Relaxed surfaces of CaGe (Cmcm)

Miller indices refer to the conventional cell with roughly a = 4.6 Å, b = 10.8 Å, c = 4.0 Å. A slab's termination, or an adsorbate's site, needn't be the most stable one. Unless it was free, the lattice is the bulk crystal's, which may come from another functional.

A (010) slab (4 Ca and 4 Ge atoms), relaxed in r2SCAN:
8
Lattice="4.0046 0 0 0 4.5573 0 0 0 23.3407" pbc="T T F"
Ca 1.001 0 7.578
Ge 3.003 2.279 8.124
Ge 1.001 2.279 9.778
Ca 3.003 0 10.449
Ca 1.001 2.279 12.892
Ge 3.003 0 13.563
Ge 1.001 0 15.216
Ca 3.003 2.279 15.763
